Relaxed structures: F-43m InAs(100) on C2/m Ga2O3(100)

2 cells of InAs(100) on 2 of Ga2O3(100), with [001] along [001]; the film is strained by −0.1% and −4.6% in the plane and +2.9% along its normal. The learned potential PET-MAD placed the film on the substrate, for up to three pairs of terminations. DFT then relaxed up to 6 Å on each side of the interface, with the rest of the substrate held and the rest of the film rigid, and the same atoms of each slab alone.

The strained slab of F-43m InAs(100) alone (16 As and 16 In atoms), relaxed in r2SCAN+rVV10:
32
Lattice="0 5.807 0 -6.0793 0 0 0 0 35.84" pbc="T T F"
In -3.095 5.554 6.636
As -1.326 1.477 6.872
As -4.864 3.823 6.872
In -3.096 2.65 8.547
In -0.056 5.553 8.504
As -4.617 1.183 10.101
As -1.573 4.114 10.101
In -0.055 2.648 11.658
In -3.095 5.552 11.658
As -1.575 1.197 13.224
As -4.615 4.1 13.224
In -3.095 2.648 14.79
In -0.055 5.552 14.79
As -4.615 1.197 16.356
As -1.575 4.1 16.356
In -0.055 2.648 17.922
In -3.095 5.552 17.922
As -1.575 1.197 19.488
As -4.615 4.1 19.488
In -3.095 2.648 21.055
In -0.055 5.552 21.055
As -4.615 1.197 22.621
As -1.575 4.1 22.621
In -0.055 2.648 24.187
In -3.095 5.552 24.187
As -1.574 1.211 25.743
As -4.61 4.082 25.743
In -3.092 2.645 27.349
In -0.054 5.548 27.303
As -4.356 0.904 28.967
As -1.833 4.391 28.967
In -0.062 2.64 29.125

The interface (16 As, 32 Ga, 16 In and 48 O atoms), relaxed in r2SCAN+rVV10:
112
Lattice="0 5.807 0 -6.0793 0 0 0 0 64" pbc="T T F"
O -4.562 1.219 7.644
O -1.522 1.219 7.644
O -4.56 4.522 7.663
O -1.52 4.522 7.663
Ga -3.042 5.777 7.921
Ga -0.002 5.777 7.921
Ga -4.56 2.866 8.522
Ga -1.52 2.866 8.522
O -3.04 2.854 9.584
O 0 2.854 9.584
O -3.04 5.8 9.812
O 0 5.8 9.812
Ga -4.559 5.769 10.827
Ga -1.52 5.769 10.827
Ga -3.042 2.958 11.533
Ga -0.002 2.958 11.533
O -4.561 1.573 11.737
O -1.521 1.573 11.737
O -4.561 4.153 11.668
O -1.522 4.153 11.668
O -3.04 0.141 13.644
O 0 0.141 13.644
O -3.04 2.749 13.556
O 0 2.749 13.556
Ga -4.559 1.353 13.724
Ga -1.52 1.353 13.724
Ga -3.04 4.341 14.532
Ga 0 4.341 14.532
O -4.559 4.299 15.571
O -1.52 4.299 15.571
O -4.559 1.485 15.654
O -1.52 1.485 15.654
Ga -3.04 1.442 16.693
Ga 0 1.442 16.693
Ga -4.559 4.431 17.501
Ga -1.52 4.431 17.501
O -3.04 5.643 17.581
O 0 5.643 17.581
O -3.04 3.035 17.669
O 0 3.035 17.669
O -4.559 4.206 19.497
O -1.52 4.206 19.497
O -4.559 1.599 19.585
O -1.52 1.599 19.585
Ga -3.04 2.811 19.666
Ga 0 2.811 19.666
Ga -4.559 5.799 20.473
Ga -1.52 5.799 20.473
O -3.04 5.756 21.512
O 0 5.756 21.512
O -3.04 2.943 21.596
O 0 2.943 21.596
Ga -4.559 2.9 22.634
Ga -1.52 2.9 22.634
Ga -3.04 0.081 23.442
Ga 0 0.081 23.442
O -4.559 1.293 23.522
O -1.52 1.293 23.522
O -4.559 4.492 23.61
O -1.52 4.492 23.61
O -3.026 5.665 25.432
O -0.015 5.665 25.438
O -3.027 3.065 25.527
O -0.018 3.059 25.518
Ga -4.565 4.255 25.59
Ga -1.521 4.278 25.611
Ga -2.995 1.451 26.393
Ga -0.029 1.454 26.402
O -4.547 1.419 27.359
O -1.518 1.425 27.494
O -4.577 4.391 27.499
O -1.534 4.404 27.569
Ga -3.08 4.266 28.542
Ga -6.069 4.45 28.582
Ga -4.573 1.474 29.232
O -3.074 2.662 29.427
O -6.021 0.248 29.474
Ga -1.392 1.608 29.494
O -6.008 2.83 29.483
O -3.329 5.749 29.64
As -2.467 0.361 31.343
In -0.71 4.092 32.47
In -4.466 1.928 32.631
As -5.803 0.181 34.082
As -2.652 3.159 34.08
In -4.227 4.584 35.64
In -1.237 1.634 35.657
As -2.714 0.186 37.22
As -5.754 3.09 37.22
In -4.234 1.638 38.786
In -1.194 4.541 38.786
As -5.754 0.186 40.352
As -2.714 3.09 40.352
In -1.194 1.638 41.918
In -4.234 4.541 41.918
As -2.714 0.186 43.484
As -5.754 3.09 43.484
In -4.234 1.638 45.05
In -1.194 4.541 45.05
As -5.754 0.186 46.617
As -2.714 3.09 46.617
In -1.194 1.638 48.183
In -4.234 4.541 48.183
As -2.714 0.186 49.749
As -5.754 3.09 49.749
In -4.211 1.627 51.304
In -1.216 4.552 51.309
As -5.755 0.19 52.873
As -2.714 3.086 52.917
In -0.85 1.969 54.405
In -4.576 4.208 54.391
As -5.773 3.123 56.337

The strained slab of F-43m InAs(100) alone (16 As and 16 In atoms), relaxed in r2SCAN+rVV10:
32
Lattice="0 5.807 0 -6.0793 0 0 0 0 40.32" pbc="T T F"
As -2.794 0.143 7.305
In -3.904 1.326 9.235
In -1.56 4.891 9.233
As -5.779 0.208 10.727
As -2.732 3.104 10.781
In -1.206 1.649 12.339
In -4.282 4.549 12.332
As -2.741 0.194 13.897
As -5.781 3.098 13.897
In -4.261 1.646 15.463
In -1.221 4.549 15.463
As -5.781 0.194 17.029
As -2.741 3.098 17.029
In -1.221 1.646 18.595
In -4.261 4.549 18.595
As -2.741 0.194 20.161
As -5.781 3.098 20.161
In -4.261 1.646 21.727
In -1.221 4.549 21.727
As -5.781 0.194 23.293
As -2.741 3.098 23.293
In -1.221 1.646 24.859
In -4.261 4.549 24.859
As -2.741 0.194 26.425
As -5.781 3.098 26.425
In -4.238 1.635 27.981
In -1.243 4.56 27.985
As -5.782 0.199 29.55
As -2.741 3.094 29.594
In -0.876 1.977 31.081
In -4.603 4.216 31.067
As -5.8 3.131 33.014
